Relaxed crystal structures

YGeNbO6 (P312), relaxed in r2SCAN:
{"group": "P312", "cell": {"a": 5.097, "c": 4.86}, "sites": [["Y", "1a", 0, 0, 0], ["Ge", "1d", "1/3", "2/3", 0.5], ["Nb", "1f", "2/3", "1/3", 0.5], ["O", "6l", 0.3574, -0.0132, 0.2816]]}

GaNbO4 (Pnc2), relaxed in r2SCAN:
{"group": "Pnc2", "cell": {"a": 4.913, "b": 4.658, "c": 5.58}, "sites": [["Nb", "2a", 0, 0, 0.18], ["Ga", "2b", 0.5, 0, 0.8141], ["O", "4c", 0.1752, 0.2759, 0.3711], ["O", "4c", 0.3191, 0.7295, 0.5925]]}

GaNbO4 (P21212), relaxed in r2SCAN:
{"group": "P2_12_12", "cell": {"a": 4.961, "b": 4.618, "c": 5.622}, "sites": [["Nb", "2a", 0, 0, 0.9], ["Ga", "2b", 0, 0.5, 0.4357], ["O", "4c", 0.1697, 0.2663, 0.1326], ["O", "4c", 0.3248, 0.725, 0.3631]]}

MgNbO3F (Pc), relaxed in r2SCAN:
{"group": "Pc", "cell": {"a": 4.684, "b": 5.681, "c": 5.141, "beta": 90.2}, "sites": [["Mg", "2a", 0.5, 0.6597, 0.25], ["Nb", "2a", 0.0302, 0.1531, 0.2879], ["O", "2a", 0.2293, 0.1117, 0.9316], ["O", "2a", 0.7819, 0.1185, 0.5739], ["O", "2a", 0.2734, 0.3811, 0.4051], ["F", "2a", 0.7421, 0.3793, 0.0875]]}
